Relaxed point defects in CsK2Au3Sb2 (R-3m)

Each is one defect in a periodic cell, named by the atoms that it adds and removes. Nearby atoms may have rearranged, and its site needn't be the most stable one. Unless it was free, the lattice is the bulk crystal's, which may come from another functional.

One interstitial Si atom (Au18Cs6K12Sb12Si, charge +2), relaxed in r2SCAN+rVV10:
49
Lattice="-3.1471 -9.085 7.2478 -9.4414 1.817 7.2478 -9.4414 -1.817 -7.2478" pbc="T T T"
Au -9.47 -3.563 -3.654
Au -11.005 -6.319 -3.612
Au -10.998 -0.934 -3.648
K -12.578 -3.597 -1.894
K -6.284 -3.509 -1.853
Sb -12.517 -7.283 -1.685
Sb -9.45 -1.8 -1.662
Sb -15.756 -1.729 -1.694
Cs -12.573 -10.867 -0.024
Cs -9.462 -5.438 0.069
Sb -9.448 -9.103 1.656
Sb -6.306 -3.632 1.725
Sb -12.502 -3.515 1.667
K -12.602 -7.243 1.839
K -15.749 -1.816 1.842
K -9.379 -1.752 1.861
K -3.21 -1.825 1.874
Si -15.624 -5.367 2.706
Au -8.002 -4.57 3.523
Au -4.585 -4.616 3.486
Au -6.284 -1.632 3.472
Au -17.292 -9.978 3.643
Au -11.023 -9.984 3.615
Au -7.874 -9.965 3.635
Au -9.449 -7.304 3.622
Au -10.977 -4.519 3.632
Au -15.776 -7.532 3.712
Au -17.572 -4.389 3.705
Au -12.563 -1.709 3.667
Au -13.834 -4.305 3.86
K -6.28 -7.258 5.306
K -9.459 -1.771 5.312
K -18.909 -7.266 5.379
K -12.564 -7.297 5.359
Sb -15.738 -5.409 5.51
Sb -9.477 -5.484 5.579
Sb -12.576 0.085 5.619
Cs -6.297 -3.613 6.573
Cs -9.466 -9.062 7.22
Cs -15.759 -9.069 7.305
Cs -12.568 -3.61 7.326
Sb -9.524 -1.737 8.844
Sb -12.637 -7.258 8.871
Sb -6.298 -7.347 8.853
K -15.765 -5.452 9.123
K -9.45 -5.435 9.103
Au -14.189 -8.181 10.828
Au -11.056 -8.121 10.844
Au -12.608 -5.472 10.848

One interstitial Si atom (Au18Cs6K12Sb12Si, charge +4), relaxed in r2SCAN+rVV10:
49
Lattice="-3.1471 -9.085 7.2478 -9.4414 1.817 7.2478 -9.4414 -1.817 -7.2478" pbc="T T T"
Au -9.153 -3.697 -3.567
Au -14.084 -0.985 -3.578
Au -10.776 -6.15 -3.437
Si -7.964 -1.582 -3.418
Au -5.617 -1.05 -3.297
Au -11.45 -0.945 -2.886
K -12.676 -3.787 -1.759
Sb -12.347 -7.272 -1.649
K -6.24 -3.901 -1.619
Sb -15.663 -1.813 -1.644
Sb -9.503 -1.907 -1.408
Cs -9.338 -5.513 0.204
Cs -6.267 0.031 0.256
Sb -10.211 -9.18 1.735
K -12.83 -6.716 1.743
Sb -18.74 -3.591 1.694
Sb -12.414 -3.455 1.743
Sb -15.477 -9.164 1.757
Sb -6.181 -3.671 1.786
K -15.573 -1.992 1.852
K -3.042 -1.853 1.902
K -9.296 -1.809 2.054
Au -12.807 -9.731 2.371
Au -11.284 0.847 3.421
Au -9.712 -7.321 3.6
Au -17.181 -4.633 3.637
Au -4.549 -4.628 3.633
Au -15.669 -7.323 3.694
Au -10.944 -4.589 3.659
Au -7.798 -4.578 3.687
Au -6.261 -1.85 3.699
Au -12.583 -1.723 3.711
Au -13.948 -4.371 3.829
K -18.751 -7.288 5.399
K -12.567 -7.34 5.404
K -6.172 -7.151 5.418
K -9.469 -1.907 5.356
Sb -12.958 0.22 5.447
Sb -9.367 -5.588 5.576
Sb -15.613 -5.498 5.599
Cs -9.563 1.595 6.542
Cs -6.27 -3.655 7.16
Cs -12.477 -3.65 7.315
Cs -15.934 -8.948 7.512
Sb -12.597 -7.294 9.021
K -9.311 -5.479 9.166
K -15.727 -5.424 9.22
Au -10.829 -8.152 10.801
Au -12.409 -5.323 10.768

One interstitial Si atom (Au18Cs6K12Sb12Si), loosely relaxed in r2SCAN+rVV10:
49
Lattice="-3.1471 -9.085 7.2478 -9.4414 1.817 7.2478 -9.4414 -1.817 -7.2478" pbc="T T T"
Au -11.047 -6.325 -3.534
Au -9.423 -3.81 -3.294
Si -9.495 -1.35 -2.962
K -12.636 -3.634 -1.84
K -6.258 -3.614 -1.845
Sb -12.569 -7.332 -1.598
Sb -15.757 -1.825 -1.613
Sb -9.47 -2.524 -0.826
Cs -12.405 -0.136 -0.163
Cs -6.477 -0.138 -0.175
Cs -15.728 -5.412 -0.024
Cs -12.569 -10.821 0.129
Cs -9.411 -5.779 0.151
Sb -12.601 -3.649 1.684
Sb -6.231 -3.649 1.73
K -12.609 -7.256 1.902
K -15.683 -1.784 1.916
K -3.197 -1.694 1.927
K -9.41 -1.838 2.297
Au -10.691 -9.721 3.318
Au -14.552 -9.632 3.303
Au -9.267 -7.248 3.537
Au -15.933 -7.126 3.461
Au -11.027 -4.573 3.626
Au -7.825 -4.607 3.635
Au -14.187 -4.54 3.626
Au -13.975 0.828 3.601
Au -17.334 -4.54 3.687
Au -4.646 -4.542 3.666
Au -12.563 -1.869 3.69
Au -6.275 -1.863 3.712
Au -10.967 0.911 3.705
Au -7.896 0.922 3.689
K -18.864 -7.313 5.322
K -6.277 -7.304 5.308
K -12.585 -7.243 5.347
K -9.419 -1.83 5.541
Sb -15.725 -5.495 5.593
Sb -9.46 -5.486 5.559
Sb -12.517 -0.034 5.663
Cs -12.598 -3.622 7.214
Sb -18.356 -7.231 8.732
Sb -6.842 -7.078 8.674
Sb -12.592 -7.314 8.929
Sb -9.471 -1.716 9.023
K -15.513 -5.375 9.107
K -9.694 -5.304 9.081
Au -8.072 -8.173 10.783
Au -12.575 -5.481 10.905

One interstitial Si atom (Au18Cs6K12Sb12Si, charge -2), loosely relaxed in r2SCAN+rVV10:
49
Lattice="-3.1471 -9.085 7.2478 -9.4414 1.817 7.2478 -9.4414 -1.817 -7.2478" pbc="T T T"
Au -9.417 -3.885 -3.935
Si -9.398 -1.788 -2.888
K -12.298 -3.5 -1.871
K -6.579 -3.523 -1.854
Sb -15.677 -1.799 -1.616
Sb -12.533 -7.201 -1.505
Sb -9.46 -1.852 -0.434
Cs -6.351 -0.052 -0.073
Cs -15.697 -5.427 -0.033
Cs -9.404 -5.442 0.045
Cs -12.568 -10.851 0.149
Sb -9.046 -8.909 1.446
Sb -12.613 -3.614 1.657
Sb -6.226 -3.634 1.753
K -15.747 -1.812 1.904
K -3.126 -1.811 1.897
K -12.583 -7.244 1.961
K -9.433 -1.79 2.559
Au -14.365 -9.821 3.319
Au -10.714 -9.832 3.35
Au -15.813 -7.24 3.529
Au -9.36 -7.205 3.509
Au -17.323 -4.631 3.546
Au -14.233 -4.563 3.558
Au -11.101 -4.576 3.638
Au -7.807 -4.575 3.687
Au -4.637 -4.513 3.712
Au -12.678 -1.841 3.657
Au -6.176 -1.839 3.723
K -6.296 -7.251 5.306
K -18.871 -7.237 5.309
K -12.599 -7.598 5.429
K -9.423 -1.796 5.539
Sb -15.758 -5.476 5.563
Sb -9.496 -5.483 5.551
Sb -12.643 -0.032 5.637
Cs -12.685 -3.702 7.094
Cs -15.687 -9.093 7.204
Sb -6.65 -7.122 8.687
Sb -9.539 -2.236 8.753
Sb -12.626 -7.234 9.049
K -9.62 -5.578 9.074
K -15.562 -5.333 9.087
Au -17.202 -8.188 10.787
Au -7.944 -8.179 10.79
Au -11.056 -2.795 10.88
Au -14.182 -8.103 11.021
Au -11.03 -8.113 11.01
Au -12.59 -5.371 10.974

One interstitial Si atom (Au18Cs6K12Sb12Si, charge -1, atomic moments summing to 0.5 μB), loosely relaxed in r2SCAN+rVV10:
49
Lattice="-3.1471 -9.085 7.2478 -9.4414 1.817 7.2478 -9.4414 -1.817 -7.2478" pbc="T T T"
Cs -9.427 -1.768 -7.049
Au -11.023 -6.322 -3.507
Au -9.463 -3.778 -3.363
Si -9.471 -1.354 -2.997
K -6.32 -3.615 -1.859
K -12.607 -3.648 -1.846
Sb -12.571 -7.338 -1.575
Sb -15.739 -1.821 -1.609
Sb -9.487 -2.534 -0.821
Cs -12.37 -0.136 -0.206
Cs -6.505 -0.143 -0.196
Cs -15.748 -5.409 -0.004
Cs -9.424 -5.785 0.165
Sb -12.62 -3.638 1.68
Sb -6.21 -3.638 1.729
K -12.614 -7.268 1.93
K -15.736 -1.774 1.925
K -3.155 -1.679 1.944
K -9.414 -1.836 2.295
Au -10.661 -9.691 3.325
Au -14.554 -9.619 3.314
Au -9.222 -7.244 3.515
Au -15.949 -7.121 3.456
Au -11.04 -4.568 3.622
Au -7.812 -4.594 3.636
Au -14.214 -4.539 3.615
Au -13.961 0.819 3.593
Au -17.34 -4.516 3.679
Au -4.634 -4.54 3.677
Au -12.576 -1.871 3.695
Au -6.26 -1.861 3.717
Au -10.955 0.91 3.733
Au -7.892 0.923 3.706
K -18.867 -7.301 5.319
K -6.275 -7.308 5.309
K -12.592 -7.254 5.365
Sb -9.455 -5.484 5.541
K -9.413 -1.834 5.54
Sb -15.734 -5.491 5.599
Sb -12.525 -0.043 5.674
Cs -12.604 -3.63 7.205
Sb -18.313 -7.235 8.714
Sb -6.845 -7.078 8.655
Sb -12.593 -7.312 8.948
Sb -9.493 -1.792 8.979
K -15.501 -5.357 9.102
K -9.696 -5.327 9.075
Au -8.063 -8.164 10.777
Au -12.582 -5.482 10.931

One interstitial Si atom (Au18Cs6K12Sb12Si, charge +3, atomic moments summing to 0.5 μB), relaxed in r2SCAN+rVV10:
49
Lattice="-3.1471 -9.085 7.2478 -9.4414 1.817 7.2478 -9.4414 -1.817 -7.2478" pbc="T T T"
Au -14.059 -0.981 -3.592
Au -10.841 -6.179 -3.486
Au -9.203 -3.721 -3.538
Si -7.845 -1.685 -3.361
Au -5.507 -1.019 -3.322
Au -11.426 -0.866 -2.846
K -12.641 -3.742 -1.778
Sb -12.428 -7.247 -1.679
Sb -15.654 -1.806 -1.655
Sb -9.494 -1.873 -1.407
Cs -9.379 -5.506 0.175
Cs -6.25 0.021 0.215
K -12.784 -6.795 1.729
Sb -12.494 -3.512 1.746
Sb -15.416 -9.175 1.771
Sb -10.152 -9.162 1.754
Sb -6.242 -3.655 1.75
K -15.619 -1.979 1.847
K -3.051 -1.854 1.89
K -9.362 -1.818 2.047
Au -12.713 -9.81 2.455
Au -9.672 -7.32 3.642
Au -17.207 -4.638 3.643
Au -4.618 -4.577 3.628
Au -15.665 -7.318 3.699
Au -10.98 -4.567 3.675
Au -7.824 -4.581 3.671
Au -12.598 -1.756 3.705
Au -6.25 -1.828 3.665
Au -14.037 -4.469 3.763
K -18.807 -7.278 5.401
K -12.563 -7.32 5.39
K -6.219 -7.167 5.433
K -9.474 -1.854 5.359
Sb -12.868 0.188 5.459
Sb -15.662 -5.517 5.629
Sb -9.39 -5.54 5.592
K -15.605 -2.1 5.605
Cs -6.267 -3.635 7.162
Cs -12.5 -3.648 7.301
Cs -15.946 -8.957 7.58
Sb -9.318 -1.79 8.941
Sb -12.568 -7.287 9.002
K -9.29 -5.492 9.163
K -15.745 -5.434 9.241
Au -14.363 -8.181 10.731
Au -12.423 -5.291 10.727
Au -10.81 -8.18 10.77
Cs -12.657 -7.419 13.807

One interstitial Si atom (Au48Cs16K32Sb32Si, charge +1, atomic moments summing to 0.4 μB), relaxed in r2SCAN+rVV10:
129
Lattice="12.5886 -7.268 -7.2478 0 14.536 -7.2478 12.5886 7.268 7.2478" pbc="T T T"
Au 11.03 2.737 -10.865
Au 14.173 2.728 -10.861
Au 12.594 5.456 -10.861
Au 11.034 8.182 -10.883
Au 9.445 10.867 -10.892
Au 14.125 8.19 -10.844
Au 17.09 8.335 -10.798
K 6.296 10.881 -9.18
K 12.585 0.022 -9.146
K 15.699 5.443 -9.126
K 9.441 5.457 -9.142
K 12.605 10.897 -9.143
K 18.875 10.973 -9.125
Sb 18.886 7.279 -8.971
Sb 12.581 -3.614 -8.917
Sb 9.444 1.836 -8.921
Sb 15.73 1.833 -8.892
Sb 6.297 7.264 -8.92
Sb 12.572 7.272 -8.893
Sb 3.081 12.686 -8.943
Sb 9.502 12.699 -8.943
Sb 15.731 12.755 -8.901
Sb 22.034 12.782 -8.881
Cs 9.451 9.072 -7.265
Cs 12.594 3.638 -7.247
Cs 18.882 3.593 -7.168
Cs 15.701 9.102 -7.167
Cs 18.882 14.541 -7.236
Cs 22.085 9.113 -7.092
Sb 12.616 0.021 -5.601
Sb 9.48 5.446 -5.596
Sb 15.743 5.449 -5.586
Sb 6.298 10.71 -5.624
Sb 12.573 10.897 -5.576
Sb 18.882 10.88 -5.593
K 12.498 -3.59 -5.377
K 9.459 1.814 -5.382
K 6.298 7.147 -5.372
K 3.201 12.727 -5.392
K 9.403 12.713 -5.408
K 15.746 1.82 -5.344
K 12.598 7.259 -5.344
K 18.88 7.259 -5.332
K 15.739 12.698 -5.346
K 22.034 12.71 -5.332
Si 6.496 14.696 -4.551
Au 6.297 1.96 -3.75
Au 7.991 -0.979 -3.749
Au 15.701 -3.595 -3.608
Au 11.054 -0.884 -3.64
Au 14.167 -0.921 -3.646
Au 17.308 -0.91 -3.621
Au 20.455 -0.892 -3.605
Au 12.609 1.829 -3.625
Au 18.885 1.813 -3.614
Au 14.171 4.549 -3.624
Au 17.309 4.549 -3.623
Au 4.687 4.569 -3.633
Au 7.905 4.559 -3.64
Au 11.034 4.551 -3.624
Au 20.458 4.551 -3.622
Au 23.597 4.555 -3.626
Au 3.166 7.298 -3.635
Au 9.433 7.278 -3.64
Au 15.739 7.271 -3.622
Au 22.028 7.269 -3.619
Au 4.735 9.991 -3.576
Au 7.878 9.95 -3.599
Au 11.013 9.993 -3.62
Au 14.158 9.998 -3.621
Au 17.314 9.992 -3.626
Au 20.452 9.994 -3.624
Au 6.328 12.481 -3.584
Au 12.6 12.708 -3.611
Au 18.883 12.706 -3.63
Au 11.132 15.45 -3.609
Au 14.15 15.444 -3.64
Au 17.299 15.418 -3.623
Au 20.455 15.426 -3.633
Au 15.731 18.123 -3.641
Au 8.268 15.668 -3.298
K 3.124 1.842 -1.936
K 9.461 1.837 -1.918
K 15.743 1.84 -1.899
K 22.023 1.855 -1.889
K 6.294 7.307 -1.89
K 12.603 7.283 -1.9
K 18.885 7.286 -1.868
K 9.491 12.688 -1.872
K 15.75 12.716 -1.895
K 12.568 18.163 -1.876
Sb 6.297 3.711 -1.691
Sb 12.599 3.65 -1.663
Sb 18.883 3.654 -1.669
Sb 9.465 9.083 -1.65
Sb 15.74 9.102 -1.671
Sb 12.631 14.518 -1.632
Cs 6.262 -0.019 -0.654
Cs 12.609 -0.01 -0.019
Cs 25.154 -0.002 -0.014
Cs 3.145 5.47 -0.023
Cs 9.447 5.473 -0.018
Cs 15.74 5.457 -0.03
Cs 22.027 5.463 -0.028
Cs 12.594 10.898 0.011
Cs 18.887 10.899 -0.029
Cs 15.731 16.338 -0.01
Sb 15.742 1.768 1.645
Sb 2.996 1.881 1.631
Sb 12.564 7.285 1.647
Sb 22.025 1.774 1.651
Sb 9.571 1.875 1.687
Sb 6.298 7.244 1.676
Sb 18.88 7.254 1.709
Sb 9.433 12.717 1.661
Sb 15.703 12.729 1.657
Sb 12.616 18.172 1.678
K 6.285 3.592 1.838
K 18.884 3.603 1.864
K 12.681 3.676 1.874
K 9.436 9.089 1.905
K 15.723 9.089 1.863
K 12.59 14.531 1.914
Au 17.178 6.281 3.494
Au 9.493 3.727 3.645
Au 11.014 6.351 3.607
Au 14.125 6.377 3.604
Au 12.562 9.091 3.628
Au 14.144 11.823 3.616
